Relaxed structures from a DFT study of the Al vacancy at the threading mixed (a+c) dislocation in AlN (P63mc)

They can include metastable forms and reference structures, such as a clean host or a free molecule. Learned potentials proposed many of the starting structures, and made any amorphous part.

The defect in the dipole's cell (Al335N336, net moment 1 μB), relaxed in r2SCAN:
671
Lattice="18.421 -18.8895 1.8583 18.7425 18.8895 -2.6399 0 0 9.9566" pbc="T T T"
N 13.541 11.784 -1.686
N 21.317 8.982 -1.509
N 16.702 11.741 -1.469
N 22.887 11.66 -1.541
N 19.825 11.698 -1.423
N 15.287 14.5 -1.371
Al 27.481 7.288 -1.339
Al 25.934 9.873 -1.253
N 18.451 14.419 -1.256
N 21.542 14.379 -1.288
Al 13.499 9.937 -1.138
Al 15.12 7.2 -0.987
Al 24.441 7.22 -1.036
Al 22.875 9.879 -0.984
Al 24.453 12.53 -1.019
N 17.283 17.149 -0.991
N 20.368 17.098 -0.995
Al 26.082 4.607 -0.918
Al 18.272 7.213 -0.868
Al 21.38 7.203 -0.883
Al 16.656 9.919 -0.933
Al 19.788 9.896 -0.881
Al 15.133 12.653 -0.931
Al 16.855 4.513 -0.782
Al 23.06 4.522 -0.787
Al 18.293 12.601 -0.796
Al 21.398 12.573 -0.822
Al 34.511 0.979 -0.684
Al 27.961 2.142 -0.661
Al 19.984 4.516 -0.74
Al 31.504 1.194 -0.622
Al 18.709 1.817 -0.558
Al 21.811 1.817 -0.566
Al 24.913 1.855 -0.615
N 31.719 4.589 -0.627
Al 16.937 15.331 -0.613
Al 20.051 15.286 -0.588
Al 29.65 -0.718 -0.386
Al 23.612 -0.877 -0.34
Al 26.687 -0.789 -0.331
Al 33.328 3.718 -0.307
Al 18.882 18.011 -0.301
Al 25.459 -3.564 -0.07
Al 9.437 0.454 -0.076
N 30.369 -4.305 -0.007
Al 6.54 0.779 0.042
Al 3.48 0.869 0.039
N 7.079 4.411 -0.027
Al 27.179 -6.267 0.216
Al 13.179 -3.675 0.223
Al 28.632 -3.53 0.163
Al 30.447 3.507 0.276
N 8.829 7.095 0.306
Al 5.407 3.538 0.368
N 29.003 4.653 0.351
N 10.37 4.268 0.483
N 27.477 7.249 0.54
N 10.405 9.911 0.474
Al 30.354 -6.141 0.568
N 8.709 -4.655 0.623
Al 8.607 3.431 0.592
N 25.909 9.88 0.633
Al 11.762 -6.357 0.69
Al 7.182 6.204 0.694
N 11.968 7.11 0.664
N 7.164 -7.265 0.794
N 24.443 7.205 0.85
N 13.522 9.94 0.78
N 32.613 -1.596 0.887
Al 29.063 6.386 0.94
N 15.137 7.188 0.926
N 22.86 9.887 0.908
N 24.41 12.561 0.869
Al 10.247 -8.994 0.968
Al 10.264 -3.862 0.985
N 13.692 4.408 0.975
N 26.154 4.548 0.971
Al 10.36 6.12 1.048
N 18.286 7.205 1.037
N 21.389 7.197 1.014
N 16.668 9.923 0.975
N 19.786 9.903 1.019
N 15.151 12.672 0.98
Al 32.226 -3.418 1.104
N 16.878 4.492 1.127
N 23.095 4.504 1.106
Al 27.487 9.014 1.066
N 18.282 12.62 1.107
N 21.37 12.596 1.074
Al 8.736 -6.401 1.197
N 5.808 -4.57 1.161
N 34.505 1.023 1.22
N 27.978 2.004 1.22
N 20.008 4.502 1.161
Al 11.938 8.967 1.21
N 31.48 1.308 1.256
N 12.51 1.609 1.333
N 15.624 1.761 1.325
N 18.729 1.798 1.345
N 21.828 1.799 1.337
N 24.918 1.822 1.283
N 20.003 15.32 1.313
N 16.896 15.361 1.294
N 29.57 -0.539 1.411
Al 13.564 6.255 1.429
Al 26.015 6.351 1.38
Al 24.419 8.985 1.397
Al 13.517 11.779 1.375
N 7.784 -1.962 1.492
Al 15.08 9.019 1.472
Al 22.908 11.654 1.547
N 4.709 -1.834 1.592
N 11.322 -1.327 1.63
N 14.362 -0.994 1.635
N 17.454 -0.918 1.578
N 20.543 -0.909 1.556
N 23.628 -0.897 1.56
N 26.687 -0.817 1.555
Al 34.247 -0.804 1.582
Al 12.175 3.436 1.551
Al 27.792 3.819 1.622
N 33.33 3.786 1.578
Al 16.729 6.312 1.614
Al 22.956 6.305 1.59
Al 18.228 9.012 1.596
Al 21.341 8.989 1.574
Al 16.689 11.727 1.602
N 18.837 18.054 1.597
N 22.297 -14.39 1.684
N 19.17 -14.342 1.671
Al 7.37 -3.742 1.72
Al 15.341 3.581 1.73
Al 24.678 3.633 1.707
Al 19.86 6.309 1.661
Al 19.824 11.688 1.656
Al 15.25 14.459 1.698
N 16.102 -14.272 1.756
N 20.907 -11.69 1.838
N 19.25 -3.615 1.759
N 22.354 -3.617 1.755
N 25.49 -3.585 1.838
Al 31.347 -0.524 1.821
N 9.412 0.486 1.788
Al 18.479 3.612 1.798
Al 21.59 3.609 1.792
Al 18.428 14.395 1.818
Al 21.529 14.358 1.795
Al 18.83 -17.978 1.908
N 24.063 -11.741 1.92
N 17.802 -11.649 1.9
N 19.414 -8.995 1.927
N 22.538 -9.022 1.926
N 17.836 -6.311 1.943
N 20.936 -6.318 1.873
N 24.066 -6.32 1.93
N 16.179 -3.632 1.857
N 6.548 0.819 1.932
N 3.497 0.898 1.938
Al 4.377 -3.641 1.972
N 28.67 -3.487 2.046
Al 14.14 0.835 2.015
Al 17.218 0.898 2.004
Al 20.313 0.906 2.001
Al 23.416 0.922 1.987
Al 26.524 1.016 1.95
Al 29.617 1.394 1.958
Al 33.056 2.003 1.972
N 14.718 -11.63 2.123
N 16.319 -8.988 2.079
N 25.687 -9.033 2.065
N 27.215 -6.266 2.126
N 13.153 -3.753 2.09
N 30.337 3.632 2.138
Al 17.266 17.127 2.089
Al 20.344 17.076 2.082
Al 17.612 -15.251 2.215
Al 20.697 -15.295 2.174
N 14.774 -6.336 2.159
Al 19.033 -1.803 2.22
Al 22.121 -1.799 2.212
Al 25.216 -1.754 2.242
Al 28.281 -1.646 2.239
Al 11.173 0.525 2.176
Al 15.958 -1.823 2.283
Al 9.484 -1.485 2.329
Al 6.329 -1.015 2.269
Al 3.223 -0.923 2.316
N 5.427 3.574 2.276
Al 19.34 -12.583 2.396
Al 22.45 -12.62 2.4
N 13.256 -8.964 2.401
Al 17.743 -4.509 2.446
Al 20.821 -4.508 2.384
Al 23.945 -4.496 2.424
Al 12.904 -1.964 2.39
Al 16.276 -12.544 2.532
Al 20.966 -9.906 2.486
Al 19.398 -7.203 2.506
Al 22.503 -7.214 2.494
N 30.404 -6.138 2.493
N 8.615 3.434 2.481
Al 31.907 4.641 2.484
N 11.701 -11.58 2.608
Al 17.879 -9.886 2.566
Al 24.093 -9.935 2.551
Al 25.643 -7.202 2.618
N 11.712 -6.333 2.568
Al 14.72 -4.549 2.639
Al 27.121 -4.419 2.596
Al 8.182 1.592 2.641
Al 5.096 1.744 2.638
Al 2.011 1.803 2.626
N 7.21 6.224 2.604
Al 16.335 -7.21 2.66
Al 13.235 -12.546 2.841
Al 27.24 -9.952 2.759
Al 14.814 -9.876 2.806
N 10.203 -8.985 2.846
N 10.139 -3.653 2.758
N 29.037 6.227 2.835
Al 28.798 -7.126 2.885
N 27.449 8.949 2.946
Al 13.292 -7.204 2.98
N 32.159 -3.432 2.98
Al 7.081 4.373 3.036
N 10.417 6.123 2.971
N 8.685 -6.356 3.075
Al 11.701 -4.546 3.087
Al 30.427 -4.302 3.1
N 11.973 8.956 3.127
Al 11.788 -9.852 3.229
N 13.592 6.241 3.34
N 25.969 6.311 3.254
N 24.383 8.962 3.284
N 13.542 11.787 3.291
Al 10.262 -7.24 3.438
N 12.153 3.45 3.442
Al 8.799 7.082 3.366
N 15.098 9.017 3.383
N 22.891 11.655 3.437
N 34.208 -0.754 3.476
N 27.766 3.758 3.524
N 16.726 6.299 3.519
N 22.923 6.278 3.483
N 18.226 9.011 3.5
N 21.323 8.98 3.47
Al 10.377 9.905 3.535
N 16.7 11.746 3.511
N 7.274 -3.66 3.587
N 15.32 3.562 3.637
N 24.643 3.595 3.597
Al 10.428 4.298 3.573
N 19.838 6.292 3.561
Al 27.561 7.186 3.595
N 19.826 11.698 3.555
N 15.274 14.516 3.616
Al 8.828 -4.619 3.739
N 31.3 -0.528 3.668
N 18.45 3.588 3.703
N 21.554 3.581 3.692
Al 11.951 7.122 3.724
Al 25.956 9.842 3.72
N 18.448 14.422 3.723
N 21.542 14.377 3.691
N 18.842 -17.949 3.809
N 29.583 1.346 3.834
Al 29.552 4.49 3.795
Al 13.5 9.939 3.841
Al 7.22 -7.255 3.892
N 4.313 -3.599 3.865
N 14.114 0.803 3.911
N 17.185 0.868 3.905
N 20.275 0.877 3.904
N 23.379 0.891 3.893
N 26.496 0.98 3.861
N 32.981 2.063 3.853
Al 24.47 7.207 3.941
Al 32.637 -1.644 4.017
Al 13.67 4.451 4.035
Al 26.166 4.59 4.009
Al 15.122 7.201 3.991
Al 16.657 9.921 4.045
Al 22.884 9.872 3.993
Al 24.461 12.518 3.958
Al 15.129 12.662 4.047
N 20.37 17.099 3.985
N 17.286 17.158 3.992
N 20.712 -15.266 4.079
N 17.619 -15.222 4.115
N 18.995 -1.832 4.12
N 22.088 -1.828 4.113
N 25.184 -1.79 4.143
N 28.235 -1.69 4.096
N 11.156 0.557 4.052
Al 18.276 7.213 4.11
Al 21.391 7.2 4.095
Al 19.792 9.895 4.097
N 15.918 -1.859 4.18
N 9.427 -1.381 4.233
N 6.273 -0.963 4.171
N 3.17 -0.878 4.217
Al 16.858 4.513 4.196
Al 19.994 4.516 4.236
Al 23.097 4.516 4.181
Al 18.293 12.603 4.182
Al 21.401 12.571 4.155
N 19.344 -12.561 4.294
N 22.464 -12.595 4.303
Al 5.824 -4.595 4.258
N 17.704 -4.532 4.34
N 20.796 -4.527 4.284
N 23.933 -4.516 4.332
N 12.885 -2.017 4.269
Al 34.464 1.01 4.292
Al 27.972 2.038 4.332
N 31.635 4.734 4.31
N 16.27 -12.512 4.421
N 20.964 -9.895 4.387
N 19.378 -7.208 4.403
N 22.497 -7.219 4.399
Al 31.394 1.258 4.377
Al 12.51 1.675 4.404
Al 15.607 1.792 4.399
Al 18.708 1.818 4.421
Al 21.807 1.819 4.416
Al 24.904 1.857 4.38
Al 16.931 15.339 4.364
Al 20.051 15.285 4.389
Al 17.36 -17.035 4.519
N 17.863 -9.872 4.459
N 24.105 -9.928 4.459
N 16.297 -7.214 4.549
N 25.656 -7.211 4.53
N 14.659 -4.581 4.523
N 27.13 -4.443 4.509
Al 29.587 -0.53 4.504
N 8.133 1.653 4.533
N 1.964 1.844 4.525
N 5.054 1.789 4.537
Al 7.733 -2.038 4.589
Al 20.523 -0.89 4.632
Al 23.609 -0.876 4.638
Al 26.684 -0.798 4.646
N 13.224 -12.477 4.703
N 27.269 -9.961 4.676
N 14.786 -9.858 4.692
Al 4.68 -1.865 4.669
Al 11.293 -1.208 4.726
Al 14.348 -0.951 4.711
Al 17.437 -0.894 4.655
Al 33.167 3.77 4.708
Al 18.883 18.013 4.677
Al 19.199 -14.372 4.756
Al 22.314 -14.418 4.758
N 28.831 -7.143 4.802
Al 19.238 -3.598 4.837
Al 22.336 -3.599 4.827
Al 16.147 -14.31 4.869
Al 20.919 -11.703 4.916
N 13.234 -7.229 4.863
Al 20.93 -6.307 4.95
Al 16.178 -3.606 4.942
Al 25.47 -3.563 4.906
Al 9.437 0.454 4.904
Al 24.057 -11.753 4.987
Al 17.835 -11.664 4.988
Al 19.425 -8.994 5.008
Al 22.532 -9.021 4.999
Al 17.844 -6.298 5.025
Al 24.048 -6.308 5.002
N 11.618 -4.627 4.956
N 30.393 -4.285 4.996
Al 6.538 0.78 5.02
Al 3.474 0.871 5.017
N 7.076 4.411 4.952
N 11.735 -9.88 5.107
Al 25.667 -9.033 5.13
Al 14.782 -11.638 5.214
Al 16.352 -8.982 5.166
Al 27.191 -6.249 5.19
Al 13.179 -3.678 5.201
Al 28.67 -3.436 5.155
N 10.202 -7.28 5.317
Al 14.796 -6.318 5.252
Al 5.402 3.538 5.346
N 8.827 7.092 5.284
Al 13.304 -8.981 5.494
Al 30.355 -6.134 5.548
N 10.369 4.267 5.461
N 27.457 7.233 5.476
N 10.403 9.906 5.452
N 8.71 -4.669 5.599
Al 8.605 3.431 5.57
N 11.967 7.109 5.642
N 25.903 9.88 5.604
Al 11.8 -11.629 5.712
Al 11.763 -6.368 5.668
Al 7.179 6.202 5.671
N 7.175 -7.288 5.772
N 29.173 4.566 5.751
N 24.437 7.213 5.83
N 13.522 9.938 5.758
N 24.408 12.561 5.845
Al 10.263 -9.02 5.95
N 32.632 -1.568 5.917
N 26.07 4.579 5.883
Al 29.041 6.438 5.928
N 15.137 7.188 5.904
N 22.857 9.889 5.885
Al 10.264 -3.876 5.959
N 13.692 4.408 5.953
Al 10.359 6.118 6.026
N 18.285 7.206 6.015
N 21.386 7.198 5.991
Al 27.476 9.006 6.025
N 16.667 9.923 5.953
N 19.785 9.903 5.997
N 15.146 12.673 5.957
N 5.811 -4.579 6.139
Al 32.196 -3.389 6.088
N 16.877 4.492 6.105
N 20.006 4.502 6.138
N 23.084 4.502 6.078
N 18.28 12.62 6.085
N 21.368 12.597 6.052
Al 8.742 -6.415 6.175
N 34.497 1.036 6.192
N 28.043 1.968 6.219
Al 11.937 8.965 6.187
N 29.594 -0.828 6.293
N 31.429 1.344 6.281
N 12.51 1.61 6.312
N 15.624 1.762 6.303
N 18.731 1.798 6.325
N 21.835 1.798 6.319
N 24.948 1.826 6.286
N 20.002 15.319 6.291
N 16.892 15.357 6.269
N 17.302 -16.991 6.414
Al 13.563 6.255 6.407
Al 26.003 6.358 6.354
Al 24.415 8.991 6.375
Al 13.513 11.777 6.352
N 7.786 -1.968 6.468
N 20.544 -0.909 6.533
N 23.63 -0.9 6.537
N 26.697 -0.847 6.546
Al 12.174 3.436 6.529
Al 27.591 3.741 6.457
Al 15.08 9.019 6.45
Al 22.907 11.655 6.525
N 4.711 -1.837 6.57
N 11.325 -1.324 6.608
N 14.363 -0.992 6.613
N 17.454 -0.918 6.556
Al 34.244 -0.792 6.563
N 33.251 3.812 6.587
Al 16.728 6.312 6.591
Al 19.857 6.309 6.637
Al 22.95 6.305 6.562
Al 18.227 9.012 6.574
Al 21.339 8.99 6.551
Al 16.686 11.727 6.578
Al 19.824 11.688 6.633
N 18.831 18.05 6.577
N 22.287 -14.392 6.663
N 19.145 -14.344 6.654
Al 7.373 -3.749 6.697
N 19.25 -3.615 6.737
N 22.352 -3.618 6.732
Al 15.341 3.581 6.708
Al 24.652 3.638 6.698
Al 15.243 14.459 6.669
N 16.036 -14.279 6.76
N 20.9 -11.692 6.818
N 16.179 -3.631 6.835
N 25.484 -3.597 6.816
Al 31.245 -0.486 6.752
N 9.411 0.483 6.767
Al 18.477 3.612 6.776
Al 21.583 3.609 6.769
Al 18.426 14.393 6.794
Al 21.528 14.358 6.773
Al 18.813 -17.971 6.886
N 17.788 -11.651 6.881
N 24.059 -11.743 6.898
N 19.41 -8.996 6.906
N 22.535 -9.025 6.904
N 17.836 -6.31 6.921
N 20.935 -6.319 6.851
N 24.062 -6.325 6.909
Al 4.38 -3.646 6.949
N 6.548 0.817 6.91
N 3.496 0.897 6.916
Al 26.587 0.986 6.933
Al 33.053 2.007 6.928
N 30.04 4.015 6.926
N 25.684 -9.04 7.042
Al 14.14 0.836 6.993
Al 17.219 0.898 6.982
Al 20.317 0.905 6.98
Al 23.429 0.919 6.963
Al 29.82 2.103 6.961
N 14.695 -11.61 7.106
N 16.317 -8.983 7.058
N 14.773 -6.332 7.136
N 27.207 -6.287 7.1
N 13.152 -3.751 7.068
N 28.655 -3.545 7.063
Al 17.256 17.116 7.062
Al 20.341 17.072 7.059
Al 20.682 -15.294 7.152
Al 17.568 -15.247 7.199
Al 19.033 -1.803 7.198
Al 22.122 -1.799 7.189
Al 25.217 -1.764 7.217
Al 28.312 -1.684 7.223
Al 6.332 -1.019 7.246
Al 11.172 0.524 7.155
Al 15.959 -1.821 7.261
Al 9.488 -1.496 7.308
Al 3.224 -0.924 7.294
N 5.425 3.573 7.254
Al 19.328 -12.584 7.375
Al 22.444 -12.621 7.378
N 13.249 -8.952 7.377
Al 17.743 -4.508 7.424
Al 20.819 -4.508 7.361
Al 23.939 -4.501 7.401
Al 12.906 -1.961 7.367
Al 31.759 4.631 7.409
Al 16.248 -12.54 7.508
Al 17.873 -9.886 7.545
Al 20.963 -9.908 7.464
Al 24.089 -9.939 7.529
Al 19.397 -7.204 7.484
Al 22.5 -7.216 7.473
N 11.706 -6.327 7.546
N 30.401 -6.152 7.468
N 8.613 3.433 7.458
N 11.671 -11.549 7.59
Al 16.334 -7.207 7.638
Al 25.638 -7.212 7.594
Al 14.719 -4.545 7.616
Al 27.101 -4.449 7.566
Al 8.182 1.59 7.619
Al 5.096 1.742 7.615
Al 2.011 1.803 7.603
N 7.209 6.223 7.582
Al 27.238 -9.956 7.737
N 10.136 -3.647 7.73
Al 13.202 -12.518 7.849
Al 14.807 -9.864 7.786
N 10.192 -8.974 7.827
N 28.931 6.463 7.787
Al 28.794 -7.134 7.86
N 10.416 6.122 7.949
N 27.412 9.004 7.914
Al 13.29 -7.194 7.957
N 32.139 -3.422 7.971
Al 7.08 4.372 8.013
N 8.68 -6.35 8.053
Al 11.699 -4.54 8.065
Al 30.389 -4.312 8.051
N 11.972 8.955 8.105
Al 11.78 -9.827 8.209
N 25.944 6.329 8.249
N 27.507 3.722 8.316
N 13.591 6.241 8.319
Al 8.798 7.081 8.344
N 24.372 8.974 8.266
Al 10.255 -7.231 8.419
N 12.152 3.45 8.42
Al 29.016 4.75 8.421
N 15.097 9.016 8.362
N 34.191 -0.764 8.458
N 16.723 6.298 8.497
N 19.832 6.292 8.539
N 22.905 6.281 8.458
N 18.224 9.01 8.478
Al 10.376 9.902 8.514
N 7.272 -3.659 8.563
N 31.217 -0.504 8.645
N 15.318 3.562 8.615
N 24.59 3.604 8.596
Al 10.428 4.298 8.551
Al 8.827 -4.614 8.718
N 18.443 3.587 8.681
N 21.535 3.579 8.67
Al 11.95 7.121 8.702
N 18.839 -17.946 8.787
N 4.312 -3.6 8.842
N 26.557 0.977 8.838
N 33.059 2.025 8.81
Al 7.218 -7.255 8.867
Al 32.597 -1.657 8.934
N 14.114 0.803 8.889
N 17.186 0.867 8.883
N 20.278 0.875 8.882
N 23.388 0.885 8.865
N 29.857 2.035 8.938
N 11.156 0.557 9.031
Al 13.669 4.451 9.014
N 20.704 -15.266 9.055
N 17.597 -15.218 9.095
N 18.996 -1.833 9.098
N 22.09 -1.828 9.092
N 25.194 -1.789 9.12
N 28.255 -1.721 9.124
N 6.273 -0.963 9.149
Al 5.824 -4.595 9.235
N 12.886 -2.014 9.247
N 15.919 -1.858 9.158
N 9.428 -1.383 9.212
N 3.169 -0.88 9.195
N 19.336 -12.56 9.272
N 22.46 -12.596 9.281
N 17.704 -4.532 9.318
N 20.794 -4.527 9.263
N 23.927 -4.517 9.31
N 16.25 -12.505 9.395
N 17.859 -9.872 9.437
N 20.962 -9.896 9.365
N 24.103 -9.931 9.437
N 19.376 -7.208 9.381
N 22.495 -7.22 9.377
Al 12.51 1.675 9.381
Al 15.607 1.792 9.377
Al 17.358 -17.033 9.496
N 16.295 -7.213 9.528
N 25.649 -7.22 9.508
N 14.66 -4.577 9.501
N 27.098 -4.471 9.484
N 8.134 1.653 9.511
N 1.973 1.843 9.502
N 5.057 1.789 9.515
Al 7.732 -2.038 9.568
Al 4.679 -1.867 9.647
Al 17.438 -0.894 9.633
Al 20.524 -0.891 9.611
Al 19.19 -14.372 9.73
Al 22.311 -14.419 9.735
N 13.177 -12.462 9.739
N 27.267 -9.963 9.654
N 14.777 -9.853 9.673
Al 11.294 -1.207 9.703
Al 14.349 -0.95 9.689
Al 16.116 -14.303 9.826
N 13.234 -7.215 9.841
N 28.825 -7.148 9.781
Al 19.237 -3.598 9.815
Al 22.332 -3.6 9.806
Al 20.916 -11.703 9.894
Al 20.928 -6.307 9.928
N 11.614 -4.617 9.934
Al 16.179 -3.605 9.92
Al 24.055 -11.755 9.966
Al 17.825 -11.665 9.963
Al 19.422 -8.995 9.986
Al 22.53 -9.022 9.977
Al 17.843 -6.298 10.004
Al 24.045 -6.309 9.98
N 11.728 -9.833 10.087
Al 16.349 -8.982 10.145
Al 25.664 -9.038 10.11
Al 14.769 -11.636 10.195
Al 14.798 -6.312 10.231
N 10.196 -7.257 10.297
Al 13.306 -8.963 10.476
Al 11.774 -11.561 10.704
N 17.327 -16.996 11.393
